Relaxed crystal structures

ScHf2N3 (P-3m1), relaxed in PBEsol:
{"group": "P-3m1", "cell": {"a": 3.173, "c": 7.776}, "sites": [["Sc", "1a", 0, 0, 0], ["Hf", "2d", "1/3", "2/3", 0.3323], ["N", "1b", 0, 0, 0.5], ["N", "2d", "1/3", "2/3", 0.8317]]}
